Relaxed structures from a DFT study of the reaction OH* + aniline → NHPh* + H2O (surface group's replacement) on hydroxylated monoclinic HfO2(-111), with 2.3 terminal OH and 2.3 bridging OH per nm²

They can include metastable forms and reference structures, such as a clean host or a free molecule. Learned potentials proposed many of the starting structures, and made any amorphous part.

A slab (C6H19Hf36NO78), relaxed in r2SCAN+rVV10 with the first 45 atoms held:
140
Lattice="11.8704 0 0 -4.9449 11.0328 0 0 0 27.5" pbc="T T F"
H 5.751 0.775 6.004
H 0.148 4.439 6
H 6.411 8.122 6.001
O 6.536 0.742 6.556
O 0.933 4.409 6.553
O 7.196 8.091 6.554
H 7.313 2.317 6.789
H 1.708 5.995 6.787
H -3.897 9.674 6.787
O 7.827 3.063 7.194
O 2.221 6.74 7.193
O -3.384 10.418 7.194
O 10.59 0.437 7.717
O 4.985 4.115 7.717
O -0.62 7.793 7.717
O 4.18 0.523 7.891
O -1.425 4.201 7.891
O 4.84 7.878 7.891
O 1.743 1.992 8.309
Hf 9.5 2.307 8.263
O 8.008 5.67 8.308
Hf 3.895 5.984 8.263
O 2.403 9.348 8.307
Hf -1.71 9.662 8.263
Hf 6.26 0.164 8.485
O 8.253 0.694 8.528
Hf 3.756 2.563 8.468
Hf 0.655 3.841 8.484
O 2.648 4.372 8.528
Hf -1.849 6.241 8.467
Hf 6.92 7.519 8.484
O -2.957 8.05 8.527
Hf 4.416 9.918 8.467
Hf 0.508 0.409 8.787
Hf 6.774 4.087 8.787
Hf 1.168 7.764 8.787
O 5.817 2.115 9.188
O 0.213 5.793 9.187
O 6.478 9.47 9.187
O -0.555 2.245 9.378
O 5.71 5.923 9.378
O 0.105 9.6 9.378
O 8.502 3.201 9.728
O 2.897 6.879 9.728
O -2.708 10.556 9.728
O 3.701 2.767 10.435
O -1.908 6.451 10.434
O 4.362 10.122 10.433
O 6.611 0.149 10.794
O 1.009 3.827 10.785
O 7.278 7.503 10.788
O 0.205 0.297 10.94
O 6.471 3.976 10.938
O 0.862 7.66 10.942
Hf 5.49 1.977 11.297
Hf -0.114 5.657 11.292
Hf 6.156 9.329 11.29
Hf -0.267 2.278 11.539
Hf 5.998 5.954 11.546
O 4.222 0.413 11.618
O -1.384 4.09 11.601
O 4.889 7.766 11.612
Hf 0.388 9.637 11.583
O 9.627 1.674 11.683
Hf 8.513 3.489 11.748
O 4.026 5.361 11.68
Hf 2.905 7.177 11.749
O -1.589 9.035 11.691
Hf -2.694 10.849 11.755
Hf 8.357 0.113 11.984
Hf 2.758 3.804 11.981
Hf -2.851 7.471 11.992
O 1.772 1.795 12.349
O 2.437 9.151 12.349
O 8.035 5.464 12.354
O 7.232 1.95 12.512
O 1.631 5.639 12.493
O -3.977 9.307 12.517
O -1.067 6.671 12.842
O 5.21 10.33 12.847
O 4.559 3.004 12.851
O -0.279 2.558 13.562
O 5.999 6.231 13.584
O 0.39 9.901 13.61
O 8.809 3.52 13.917
O 3.211 7.199 13.917
O -2.392 10.887 13.943
O 2.428 3.688 14.063
O -3.207 7.32 14.097
O 3.096 11.021 14.079
Hf 1.464 1.696 14.488
Hf 7.751 5.346 14.5
Hf 2.121 9.036 14.502
O 0 5.06 14.742
O 5.603 1.4 14.83
Hf 7.597 1.923 14.805
Hf 4.498 3.232 14.813
Hf 1.989 5.606 14.811
Hf -1.108 6.878 14.803
Hf -3.577 9.295 14.794
Hf 5.161 10.567 14.798
O 6.289 8.752 14.858
O 0.238 0.11 14.957
Hf -1.253 3.47 15.035
O 6.52 3.774 15.005
Hf 5.002 7.149 15.035
O 0.911 7.438 15.007
Hf -0.621 10.857 15.14
O -1.529 8.859 15.314
O 9.68 1.564 15.403
O 4.07 5.261 15.421
O 3.246 1.723 15.503
O -2.342 5.328 15.579
O 3.933 9.017 15.564
O 0.413 2.708 16.097
O 6.689 6.356 16.128
O 1.164 10.047 16.1
H 0.938 3.458 16.491
H 1.693 10.788 16.488
H 7.24 7.017 16.575
O 1.707 4.989 16.729
O 7.401 1.331 16.757
O -3.666 9.128 16.834
H 8.251 1.281 17.204
H 2.492 4.868 17.272
H 7.373 9.364 17.253
H -2.098 10.102 17.443
N -1.252 10.691 17.43
H -0.474 10.138 17.78
H 5.62 1.379 18.09
C 3.523 0.879 18.157
H 1.391 0.684 18.275
C 4.628 1.691 18.402
C 2.248 1.307 18.504
C 4.445 2.937 18.989
C 2.075 2.553 19.094
H 5.307 3.57 19.166
H 1.077 2.89 19.344
C 3.17 3.374 19.338
H 3.03 4.345 19.798

A slab (C6H19Hf36NO78), relaxed in r2SCAN+rVV10 with the first 45 atoms held:
140
Lattice="11.8704 0 0 -4.9449 11.0328 0 0 0 27.5" pbc="T T F"
H 5.751 0.775 6.004
H 0.148 4.439 6
H 6.411 8.122 6.001
O 6.536 0.742 6.556
O 0.933 4.409 6.553
O 7.196 8.091 6.554
H 7.313 2.317 6.789
H 1.708 5.995 6.787
H -3.897 9.674 6.787
O 7.827 3.063 7.194
O 2.221 6.74 7.193
O -3.384 10.418 7.194
O 10.59 0.437 7.717
O 4.985 4.115 7.717
O -0.62 7.793 7.717
O 4.18 0.523 7.891
O -1.425 4.201 7.891
O 4.84 7.878 7.891
O 1.743 1.992 8.309
Hf 9.5 2.307 8.263
O 8.008 5.67 8.308
Hf 3.895 5.984 8.263
O 2.403 9.348 8.307
Hf -1.71 9.662 8.263
Hf 6.26 0.164 8.485
O 8.253 0.694 8.528
Hf 3.756 2.563 8.468
Hf 0.655 3.841 8.484
O 2.648 4.372 8.528
Hf -1.849 6.241 8.467
Hf 6.92 7.519 8.484
O -2.957 8.05 8.527
Hf 4.416 9.918 8.467
Hf 0.508 0.409 8.787
Hf 6.774 4.087 8.787
Hf 1.168 7.764 8.787
O 5.817 2.115 9.188
O 0.213 5.793 9.187
O 6.478 9.47 9.187
O -0.555 2.245 9.378
O 5.71 5.923 9.378
O 0.105 9.6 9.378
O 8.502 3.201 9.728
O 2.897 6.879 9.728
O -2.708 10.556 9.728
O 3.7 2.762 10.436
O -1.909 6.442 10.432
O 4.36 10.12 10.435
O 6.611 0.15 10.795
O 1.009 3.823 10.786
O 7.274 7.503 10.786
O 0.205 0.297 10.938
O 6.47 3.974 10.938
O 0.864 7.66 10.941
Hf 5.491 1.976 11.297
Hf -0.112 5.654 11.291
Hf 6.152 9.332 11.294
Hf -0.27 2.275 11.54
Hf 5.997 5.953 11.546
O 4.224 0.413 11.626
O -1.382 4.09 11.612
O 4.888 7.768 11.621
Hf 0.39 9.636 11.581
O 9.622 1.679 11.675
O 4.022 5.36 11.674
Hf 2.904 7.177 11.749
O -1.587 9.035 11.682
Hf 8.51 3.493 11.751
Hf -2.693 10.847 11.754
Hf 8.359 0.116 11.987
Hf 2.758 3.801 11.982
Hf -2.851 7.469 11.981
O 1.77 1.788 12.354
O 8.033 5.466 12.354
O 2.434 9.153 12.353
O 7.232 1.951 12.517
O 1.631 5.637 12.491
O -3.973 9.306 12.509
O -1.058 6.681 12.834
O 5.216 10.358 12.847
O 4.56 3.006 12.853
O -0.287 2.532 13.567
O 5.986 6.206 13.58
O 0.379 9.89 13.613
O 8.803 3.524 13.922
O 3.2 7.198 13.917
O -2.398 10.868 13.945
O 2.418 3.682 14.061
O -3.193 7.322 14.076
O 3.093 11.017 14.083
Hf 1.457 1.682 14.491
Hf 7.737 5.355 14.512
Hf 2.119 9.034 14.505
O -0.008 5.058 14.724
O 5.601 1.397 14.834
Hf 7.597 1.923 14.806
Hf 4.495 3.232 14.814
Hf 1.986 5.603 14.802
Hf -1.107 6.879 14.794
O 6.267 8.744 14.76
Hf -3.607 9.271 14.788
Hf 5.16 10.56 14.807
O 0.251 0.085 15.019
Hf -1.258 3.469 15.031
O 6.519 3.772 15.022
Hf 5.001 7.147 15.033
O 0.905 7.438 15.007
Hf -0.624 10.854 15.133
O 9.678 1.566 15.402
O 4.057 5.252 15.414
O -1.543 8.865 15.381
O 3.24 1.718 15.493
O -2.341 5.34 15.58
O 3.932 9.016 15.566
O 0.412 2.712 16.095
O 6.68 6.392 16.109
O 1.151 10.042 16.106
H 0.934 3.467 16.483
H 7.183 7.148 16.498
H 1.685 10.784 16.487
O 1.689 5.002 16.725
O 7.407 1.312 16.756
O -3.841 8.727 16.763
H 8.258 1.253 17.199
H -3.021 8.418 17.159
H 2.475 4.885 17.267
H -2.071 10.261 17.544
N -1.22 10.816 17.47
H -0.448 10.259 17.828
H 5.667 1.537 17.99
C 3.577 1.032 18.163
C 4.686 1.854 18.335
H 1.451 0.822 18.379
C 2.314 1.456 18.553
C 4.519 3.112 18.901
H 5.382 3.756 19.022
C 2.158 2.713 19.123
C 3.258 3.545 19.301
H 1.17 3.049 19.41
H 3.132 4.525 19.746

A slab (C6H19Hf36NO78), relaxed in r2SCAN+rVV10 with the first 45 atoms held:
140
Lattice="11.8704 0 0 -4.9449 11.0328 0 0 0 27.5" pbc="T T F"
H 5.751 0.775 6.004
H 0.148 4.439 6
H 6.411 8.122 6.001
O 6.536 0.742 6.556
O 0.933 4.409 6.553
O 7.196 8.091 6.554
H 7.313 2.317 6.789
H 1.708 5.995 6.787
H -3.897 9.674 6.787
O 7.827 3.063 7.194
O 2.221 6.74 7.193
O -3.384 10.418 7.194
O 10.59 0.437 7.717
O 4.985 4.115 7.717
O -0.62 7.793 7.717
O 4.18 0.523 7.891
O -1.425 4.201 7.891
O 4.84 7.878 7.891
O 1.743 1.992 8.309
Hf 9.5 2.307 8.263
O 8.008 5.67 8.308
Hf 3.895 5.984 8.263
O 2.403 9.348 8.307
Hf -1.71 9.662 8.263
Hf 6.26 0.164 8.485
O 8.253 0.694 8.528
Hf 3.756 2.563 8.468
Hf 0.655 3.841 8.484
O 2.648 4.372 8.528
Hf -1.849 6.241 8.467
Hf 6.92 7.519 8.484
O -2.957 8.05 8.527
Hf 4.416 9.918 8.467
Hf 0.508 0.409 8.787
Hf 6.774 4.087 8.787
Hf 1.168 7.764 8.787
O 5.817 2.115 9.188
O 0.213 5.793 9.187
O 6.478 9.47 9.187
O -0.555 2.245 9.378
O 5.71 5.923 9.378
O 0.105 9.6 9.378
O 8.502 3.201 9.728
O 2.897 6.879 9.728
O -2.708 10.556 9.728
O 3.699 2.767 10.433
O -1.909 6.448 10.434
O 4.365 10.124 10.433
O 6.611 0.149 10.792
O 1.008 3.827 10.783
O 7.278 7.506 10.791
O 0.207 0.298 10.941
O 6.47 3.977 10.937
O 0.862 7.657 10.943
Hf 5.492 1.976 11.295
Hf -0.114 5.655 11.291
Hf 6.155 9.331 11.291
Hf -0.267 2.278 11.544
Hf 5.997 5.955 11.546
O 4.222 0.413 11.612
O -1.383 4.088 11.606
O 4.889 7.766 11.608
Hf 0.387 9.636 11.582
O 9.629 1.675 11.686
Hf 8.512 3.488 11.749
O 4.025 5.36 11.679
Hf 2.905 7.175 11.748
O -1.591 9.036 11.692
Hf -2.692 10.855 11.754
Hf 8.357 0.115 11.983
Hf 2.757 3.802 11.978
Hf -2.85 7.469 11.991
O 2.44 9.151 12.344
O 1.771 1.798 12.351
O 8.034 5.462 12.353
O 7.232 1.952 12.507
O 1.63 5.634 12.497
O -3.974 9.314 12.52
O 4.552 3.002 12.844
O -1.069 6.665 12.842
O 5.209 10.328 12.848
O -0.275 2.555 13.572
O 5.998 6.234 13.582
O 0.386 9.895 13.605
O 8.808 3.517 13.922
O 3.214 7.193 13.912
O -2.382 10.911 13.952
O 2.431 3.681 14.068
O -3.213 7.317 14.094
O 3.097 11.027 14.076
Hf 1.474 1.7 14.501
Hf 7.75 5.347 14.498
Hf 2.123 9.036 14.493
O 5.586 1.403 14.798
Hf 7.588 1.923 14.811
Hf 4.496 3.229 14.804
O 0.002 5.054 14.752
Hf 1.988 5.608 14.806
Hf -1.106 6.876 14.802
Hf -3.577 9.301 14.774
Hf 5.159 10.571 14.799
O 0.236 0.117 14.944
O 6.291 8.755 14.861
Hf -1.256 3.464 15.042
O 6.51 3.778 14.992
Hf 5.002 7.152 15.034
O 0.911 7.437 14.993
Hf -0.607 10.843 15.157
O -1.538 8.858 15.287
O 9.668 1.563 15.417
O 4.067 5.262 15.426
O 3.246 1.733 15.58
O -2.344 5.329 15.582
O 3.933 9.016 15.556
O 0.418 2.706 16.111
O 6.686 6.355 16.127
O 1.176 10.061 16.058
H 0.938 3.46 16.5
H 1.674 10.778 16.52
H 7.233 7.015 16.577
O 1.71 5.003 16.736
O 7.333 1.381 16.762
O -3.661 9.171 16.82
H 7.387 9.431 17.242
H 8.153 1.343 17.263
H 2.514 4.973 17.263
H -2.233 10.23 17.34
N -1.306 10.682 17.437
H 3.507 0.601 17.765
H -1.535 8.094 17.912
C -0.499 9.916 18.337
C -0.705 8.544 18.446
H 5.645 0.562 18.931
C 0.531 10.528 19.041
C 0.147 7.783 19.234
H -0.004 6.712 19.301
C 1.371 9.76 19.836
C 1.19 8.385 19.927
H 2.176 10.24 20.38
H 1.854 7.787 20.54

A slab (C6H19Hf36NO78), relaxed in r2SCAN+rVV10 with the first 45 atoms held:
140
Lattice="11.8704 0 0 -4.9449 11.0328 0 0 0 27.5" pbc="T T F"
H 5.751 0.775 6.004
H 0.148 4.439 6
H 6.411 8.122 6.001
O 6.536 0.742 6.556
O 0.933 4.409 6.553
O 7.196 8.091 6.554
H 7.313 2.317 6.789
H 1.708 5.995 6.787
H -3.897 9.674 6.787
O 7.827 3.063 7.194
O 2.221 6.74 7.193
O -3.384 10.418 7.194
O 10.59 0.437 7.717
O 4.985 4.115 7.717
O -0.62 7.793 7.717
O 4.18 0.523 7.891
O -1.425 4.201 7.891
O 4.84 7.878 7.891
O 1.743 1.992 8.309
Hf 9.5 2.307 8.263
O 8.008 5.67 8.308
Hf 3.895 5.984 8.263
O 2.403 9.348 8.307
Hf -1.71 9.662 8.263
Hf 6.26 0.164 8.485
O 8.253 0.694 8.528
Hf 3.756 2.563 8.468
Hf 0.655 3.841 8.484
O 2.648 4.372 8.528
Hf -1.849 6.241 8.467
Hf 6.92 7.519 8.484
O -2.957 8.05 8.527
Hf 4.416 9.918 8.467
Hf 0.508 0.409 8.787
Hf 6.774 4.087 8.787
Hf 1.168 7.764 8.787
O 5.817 2.116 9.188
O 0.213 5.793 9.187
O 6.478 9.47 9.187
O -0.556 2.245 9.378
O 5.71 5.923 9.378
O 0.104 9.6 9.378
O 8.502 3.201 9.728
O 2.897 6.879 9.728
O -2.708 10.556 9.728
O 3.701 2.765 10.434
O -1.905 6.447 10.433
O 4.357 10.128 10.439
O 6.621 0.146 10.796
O 1.008 3.827 10.782
O 7.271 7.507 10.792
O 0.206 0.3 10.941
O 6.471 3.975 10.94
O 0.866 7.656 10.939
Hf 5.498 1.974 11.298
Hf -0.115 5.654 11.295
Hf 6.135 9.345 11.318
Hf -0.268 2.277 11.543
Hf 5.998 5.957 11.541
Hf 0.397 9.635 11.547
O 4.227 0.413 11.614
O -1.384 4.093 11.609
O 4.88 7.766 11.617
O 9.63 1.682 11.69
Hf 8.511 3.493 11.75
O 4.019 5.36 11.673
O -1.585 9.035 11.674
Hf -2.695 10.85 11.746
Hf 2.903 7.172 11.752
Hf 8.381 0.107 12.017
Hf 2.757 3.799 11.979
Hf -2.851 7.472 11.98
O 1.774 1.797 12.347
O 8.035 5.474 12.35
O 2.428 9.148 12.367
O 7.243 1.947 12.514
O 1.625 5.625 12.505
O -3.97 9.306 12.511
O 4.549 3.012 12.843
O -1.058 6.679 12.851
O 5.201 10.338 12.878
O -0.264 2.572 13.569
O 5.989 6.217 13.573
O 0.371 9.877 13.581
O 8.795 3.544 13.917
O 3.187 7.188 13.915
O -2.386 10.885 13.907
O 2.428 3.663 14.081
O -3.189 7.337 14.084
O 3.082 11.005 14.126
Hf 1.479 1.687 14.487
Hf 7.733 5.362 14.504
Hf 2.122 9.028 14.516
O 5.582 1.391 14.714
Hf 7.58 1.936 14.808
Hf 4.49 3.211 14.806
O -0.01 5.074 14.763
Hf 1.981 5.6 14.809
Hf -1.115 6.892 14.813
O 6.254 8.749 14.786
Hf -3.623 9.293 14.765
O 0.256 0.109 14.908
Hf 5.127 10.571 14.92
Hf -1.271 3.476 15.021
O 6.499 3.78 14.999
Hf 4.997 7.144 15.026
O 0.897 7.446 15.023
Hf -0.598 10.827 15.037
O 9.647 1.609 15.393
O 4.057 5.247 15.415
O -1.569 8.922 15.41
O 3.256 1.666 15.579
O -2.349 5.35 15.577
O 3.894 8.968 15.586
O 0.392 2.677 16.116
O 6.677 6.389 16.108
O 1.069 10.069 16.107
H 0.915 3.425 16.51
H 7.191 7.132 16.502
H 1.579 10.826 16.505
O 7.245 1.367 16.719
O 1.707 4.979 16.735
O -3.917 8.805 16.757
H 11.408 0.452 17.122
N 5.834 10.69 17.218
H 2.514 4.924 17.255
H -3.097 8.75 17.257
H 7.969 1.348 17.354
H 6.429 9.862 17.354
H 4.097 8.934 18.218
C 4.896 10.923 18.26
H 10.42 1.943 18.498
C 4.036 9.911 18.679
C 9.741 1.162 18.826
C 3.082 10.176 19.652
C 8.781 1.418 19.797
H 2.41 9.386 19.963
C 7.919 0.41 20.213
H 8.706 2.411 20.225
H 7.166 0.613 20.963

A slab (H12Hf36O78), relaxed in r2SCAN+rVV10 with the first 45 atoms held:
126
Lattice="11.8704 0 0 -4.9449 11.0328 0 0 0 27.5" pbc="T T F"
H 5.751 0.775 6.004
H 0.148 4.439 6
H 6.411 8.122 6.001
O 6.536 0.742 6.556
O 0.933 4.409 6.553
O 7.196 8.091 6.554
H 7.313 2.317 6.789
H 1.708 5.995 6.787
H -3.897 9.674 6.787
O 7.827 3.063 7.194
O 2.221 6.74 7.193
O -3.384 10.418 7.194
O 10.59 0.437 7.717
O 4.985 4.115 7.717
O -0.62 7.793 7.717
O 4.18 0.523 7.891
O -1.425 4.201 7.891
O 4.84 7.878 7.891
O 1.743 1.992 8.309
Hf 9.5 2.307 8.263
O 8.008 5.67 8.308
Hf 3.895 5.984 8.263
O 2.403 9.348 8.307
Hf -1.71 9.662 8.263
Hf 6.26 0.164 8.485
O 8.253 0.694 8.528
Hf 3.756 2.563 8.468
Hf 0.655 3.841 8.484
O 2.648 4.372 8.528
Hf -1.849 6.241 8.467
Hf 6.92 7.519 8.484
O -2.957 8.05 8.527
Hf 4.416 9.918 8.467
Hf 0.508 0.409 8.787
Hf 6.774 4.087 8.787
Hf 1.168 7.764 8.787
O 5.817 2.116 9.188
O 0.213 5.793 9.187
O 6.478 9.47 9.187
O -0.556 2.245 9.378
O 5.71 5.923 9.378
O 0.104 9.6 9.378
O 8.502 3.201 9.728
O 2.897 6.879 9.728
O -2.708 10.556 9.728
O 3.703 2.773 10.435
O -1.906 6.461 10.437
O 4.361 10.128 10.432
O 6.617 0.145 10.788
O 1.011 3.83 10.785
O 7.277 7.499 10.786
O 0.204 0.301 10.942
O 6.476 3.981 10.94
O 0.864 7.656 10.939
Hf 5.492 1.974 11.295
Hf -0.119 5.659 11.295
Hf 6.156 9.328 11.293
Hf -0.263 2.28 11.544
Hf 6 5.959 11.543
O 4.224 0.414 11.608
O -1.386 4.092 11.592
O 4.883 7.764 11.596
Hf 0.391 9.634 11.551
O 9.634 1.674 11.701
Hf 8.515 3.492 11.748
O 4.026 5.36 11.687
O -1.581 9.037 11.689
Hf 2.905 7.172 11.751
Hf -2.703 10.847 11.754
Hf 8.361 0.11 11.987
Hf 2.757 3.801 11.984
Hf -2.854 7.484 12.006
O 1.779 1.797 12.353
O 8.042 5.474 12.358
O 2.429 9.143 12.36
O 7.238 1.95 12.504
O 1.629 5.632 12.503
O -3.975 9.305 12.492
O 4.56 3.007 12.845
O -1.067 6.674 12.854
O 5.186 10.3 12.854
O -0.256 2.601 13.561
O 6.018 6.269 13.576
O 0.393 9.916 13.581
O 8.806 3.532 13.917
O 3.219 7.194 13.922
O -2.384 10.882 13.927
O 2.445 3.674 14.082
O -3.192 7.346 14.129
O 3.089 11.018 14.086
Hf 1.48 1.695 14.5
Hf 7.765 5.363 14.491
Hf 2.133 9.038 14.513
O 0.207 0.139 14.813
O 5.605 1.395 14.754
Hf 7.6 1.927 14.803
Hf 4.504 3.208 14.806
O 0.008 5.073 14.768
Hf 1.997 5.606 14.816
Hf -1.101 6.886 14.817
Hf 5.16 10.568 14.809
O 6.299 8.749 14.892
Hf -3.59 9.339 14.861
Hf -1.246 3.471 15.039
O 6.522 3.778 15.024
Hf 5.007 7.159 15.035
O 0.921 7.449 14.998
Hf -0.594 10.823 15.054
O 9.673 1.57 15.393
O 4.078 5.253 15.436
O -1.499 8.88 15.369
O 3.275 1.677 15.565
O -2.336 5.324 15.579
O 3.917 9.013 15.568
O 0.425 2.703 16.096
O 6.644 6.306 16.135
O 1.088 10.068 16.109
H 0.942 3.445 16.507
H 1.605 10.816 16.509
O 7.322 1.355 16.739
O 1.717 5.006 16.741
H 6.406 5.598 16.744
O -3.641 9.668 16.811
H 8.119 1.299 17.273
H 2.51 4.96 17.281
H -2.98 9.276 17.384

A slab (C6H17Hf36NO77), relaxed in r2SCAN+rVV10 with the first 45 atoms held:
137
Lattice="11.8704 0 0 -4.9449 11.0328 0 0 0 27.5" pbc="T T F"
H 5.751 0.775 6.004
H 0.148 4.439 6
H 6.411 8.122 6.001
O 6.536 0.742 6.556
O 0.933 4.409 6.553
O 7.196 8.091 6.554
H 7.313 2.317 6.789
H 1.708 5.995 6.787
H -3.897 9.674 6.787
O 7.827 3.063 7.194
O 2.221 6.74 7.193
O -3.384 10.418 7.194
O 10.59 0.437 7.717
O 4.985 4.115 7.717
O -0.62 7.793 7.717
O 4.18 0.523 7.891
O -1.425 4.201 7.891
O 4.84 7.878 7.891
O 1.743 1.992 8.309
Hf 9.5 2.307 8.263
O 8.008 5.67 8.308
Hf 3.895 5.984 8.263
O 2.403 9.348 8.307
Hf -1.71 9.662 8.263
Hf 6.26 0.164 8.485
O 8.253 0.694 8.528
Hf 3.756 2.563 8.468
Hf 0.655 3.841 8.484
O 2.648 4.372 8.528
Hf -1.849 6.241 8.467
Hf 6.92 7.519 8.484
O -2.957 8.05 8.527
Hf 4.416 9.918 8.467
Hf 0.508 0.409 8.787
Hf 6.774 4.087 8.787
Hf 1.168 7.764 8.787
O 5.817 2.115 9.188
O 0.213 5.793 9.187
O 6.478 9.47 9.187
O -0.555 2.245 9.378
O 5.71 5.923 9.378
O 0.105 9.6 9.378
O 8.502 3.201 9.728
O 2.897 6.879 9.728
O -2.708 10.556 9.728
O 3.696 2.77 10.431
O -1.898 6.432 10.432
O 4.358 10.114 10.44
O 6.614 0.141 10.793
O 1.01 3.834 10.786
O 7.271 7.523 10.804
O 0.201 0.288 10.938
O 6.465 3.98 10.948
O 0.862 7.655 10.939
Hf 5.496 1.986 11.292
Hf -0.099 5.649 11.298
Hf 6.133 9.333 11.287
Hf -0.27 2.277 11.543
O 4.228 0.411 11.594
O -1.376 4.086 11.618
Hf 5.992 5.967 11.612
O 4.878 7.772 11.616
Hf 0.384 9.626 11.556
O 9.627 1.664 11.675
Hf 8.511 3.487 11.748
O 4.027 5.366 11.706
O -1.607 9.038 11.671
Hf -2.683 10.88 11.727
Hf 2.911 7.178 11.769
Hf 8.355 0.115 11.994
Hf 2.756 3.801 11.988
Hf -2.835 7.444 11.96
O 1.758 1.803 12.327
O 8.053 5.463 12.328
O 2.407 9.155 12.366
O 7.234 1.951 12.494
O 1.642 5.64 12.509
O -3.985 9.316 12.541
O 4.53 2.98 12.837
O -1.044 6.684 12.841
O 5.223 10.317 12.883
O -0.303 2.503 13.573
O 6.044 6.282 13.629
O 0.315 9.836 13.602
O 8.802 3.507 13.913
O -2.391 10.907 13.864
O 3.187 7.251 13.975
O 2.374 3.63 14.066
O -3.163 7.332 14.053
O 3.068 11.03 14.065
Hf 1.471 1.704 14.502
Hf 7.725 5.339 14.481
Hf 2.114 9.041 14.52
Hf -3.625 9.311 14.599
O 5.585 1.35 14.73
O -0.019 5.068 14.699
Hf 7.575 1.915 14.807
Hf 4.474 3.196 14.8
Hf 2.006 5.609 14.813
Hf -1.118 6.866 14.809
Hf 5.162 10.604 14.842
O 0.282 0.099 15.012
Hf -1.257 3.472 15.03
O 6.503 3.738 14.983
O 0.865 7.455 15.038
O 6.341 8.799 15.074
Hf -0.627 10.827 15.064
O 4.069 5.172 15.176
Hf 4.957 7.183 15.254
O 9.651 1.564 15.43
O -1.764 8.967 15.498
O 3.908 9.125 15.549
O 3.248 1.64 15.579
O -2.335 5.327 15.565
O 0.411 2.719 16.086
O 6.8 6.328 16.066
O 1.039 10.06 16.121
H 0.936 3.475 16.483
H 1.551 10.81 16.523
O 7.274 1.343 16.742
O 1.695 4.953 16.692
H 6.892 6.159 17.006
H 5.539 4.604 17.138
H 8.061 1.305 17.292
N 4.289 6.994 17.25
H 2.396 4.968 17.355
H 3.831 7.828 17.598
C 4.912 4.751 18.009
C 4.235 5.98 18.184
H 5.348 2.805 18.771
C 4.806 3.73 18.946
C 3.463 6.117 19.356
H 2.924 7.045 19.517
C 4.03 3.884 20.088
C 3.364 5.092 20.283
H 3.947 3.085 20.813
H 2.755 5.237 21.167

A slab (C6H17Hf36NO77), relaxed in r2SCAN+rVV10 with the first 45 atoms held:
137
Lattice="11.8704 0 0 -4.9449 11.0328 0 0 0 27.5" pbc="T T F"
H 5.751 0.775 6.004
H 0.148 4.439 6
H 6.411 8.122 6.001
O 6.536 0.742 6.556
O 0.933 4.409 6.553
O 7.196 8.091 6.554
H 7.313 2.317 6.789
H 1.708 5.995 6.787
H -3.897 9.674 6.787
O 7.827 3.063 7.194
O 2.221 6.74 7.193
O -3.384 10.418 7.194
O 10.59 0.437 7.717
O 4.985 4.115 7.717
O -0.62 7.793 7.717
O 4.18 0.523 7.891
O -1.425 4.201 7.891
O 4.84 7.878 7.891
O 1.743 1.992 8.309
Hf 9.5 2.307 8.263
O 8.008 5.67 8.308
Hf 3.895 5.984 8.263
O 2.403 9.348 8.307
Hf -1.71 9.662 8.263
Hf 6.26 0.164 8.485
O 8.253 0.694 8.528
Hf 3.756 2.563 8.468
Hf 0.655 3.841 8.484
O 2.648 4.372 8.528
Hf -1.849 6.241 8.467
Hf 6.92 7.519 8.484
O -2.957 8.05 8.527
Hf 4.416 9.918 8.467
Hf 0.508 0.409 8.787
Hf 6.774 4.087 8.787
Hf 1.168 7.764 8.787
O 5.817 2.115 9.188
O 0.213 5.793 9.187
O 6.478 9.47 9.187
O -0.555 2.245 9.378
O 5.71 5.923 9.378
O 0.105 9.6 9.378
O 8.502 3.201 9.728
O 2.897 6.879 9.728
O -2.708 10.556 9.728
O 3.703 2.771 10.433
O -1.905 6.455 10.434
O 4.362 10.13 10.438
O 6.62 0.146 10.793
O 1.009 3.83 10.781
O 7.274 7.506 10.792
O 0.204 0.3 10.942
O 6.473 3.977 10.941
O 0.865 7.656 10.939
Hf 5.495 1.976 11.297
Hf -0.115 5.656 11.293
Hf 6.147 9.337 11.307
Hf -0.266 2.28 11.543
Hf 5.997 5.959 11.546
O 4.226 0.414 11.604
O -1.385 4.092 11.595
O 4.882 7.766 11.606
Hf 0.394 9.635 11.551
O 9.633 1.675 11.698
Hf 8.514 3.491 11.748
O 4.023 5.361 11.679
O -1.583 9.037 11.683
Hf -2.696 10.852 11.748
Hf 2.904 7.173 11.753
Hf 8.37 0.107 12.004
Hf 2.758 3.802 11.978
Hf -2.852 7.478 11.991
O 1.777 1.801 12.342
O 8.039 5.472 12.351
O 2.427 9.147 12.363
O 7.241 1.947 12.51
O 1.627 5.629 12.502
O -3.971 9.31 12.505
O 4.551 3.006 12.844
O -1.063 6.674 12.85
O 5.19 10.311 12.879
O -0.258 2.594 13.562
O 5.997 6.241 13.579
O 0.38 9.899 13.583
O 8.813 3.532 13.914
O 3.204 7.19 13.916
O -2.37 10.895 13.912
O 2.437 3.672 14.078
O -3.191 7.343 14.102
O 3.087 11.012 14.107
Hf 1.487 1.699 14.484
Hf 7.749 5.354 14.489
Hf 2.129 9.032 14.514
O 5.594 1.394 14.739
O 0.236 0.126 14.825
Hf 7.592 1.93 14.796
Hf 4.499 3.215 14.807
O -0.002 5.074 14.768
Hf 1.99 5.605 14.812
Hf -1.11 6.889 14.811
O 6.288 8.751 14.844
Hf -3.593 9.324 14.791
Hf 5.152 10.562 14.868
Hf -1.254 3.472 15.033
O 6.511 3.777 14.983
Hf 5.001 7.151 15.047
O 0.906 7.448 15.006
Hf -0.593 10.829 15.054
O 9.664 1.584 15.405
O 4.071 5.253 15.418
O -1.551 8.898 15.388
O 3.268 1.676 15.573
O -2.345 5.342 15.577
O 3.91 8.986 15.563
O 0.418 2.687 16.097
O 6.69 6.34 16.108
O 1.081 10.065 16.108
H 0.939 3.427 16.508
H 7.206 7.045 16.527
H 1.595 10.82 16.502
O 7.283 1.352 16.723
O 1.717 4.991 16.735
N -3.791 9.227 16.915
H 11.592 0.435 17.092
H 8.079 1.268 17.252
H 2.513 4.951 17.272
H -3.074 8.713 17.415
C 6.209 10.62 17.606
C 6.933 9.411 17.68
H 9.506 0.735 18.326
C 5.037 10.794 18.339
C 6.429 8.412 18.534
H 6.98 7.483 18.647
C 4.523 9.778 19.131
C 5.242 8.59 19.231
H 3.601 9.915 19.681
H 4.879 7.792 19.869
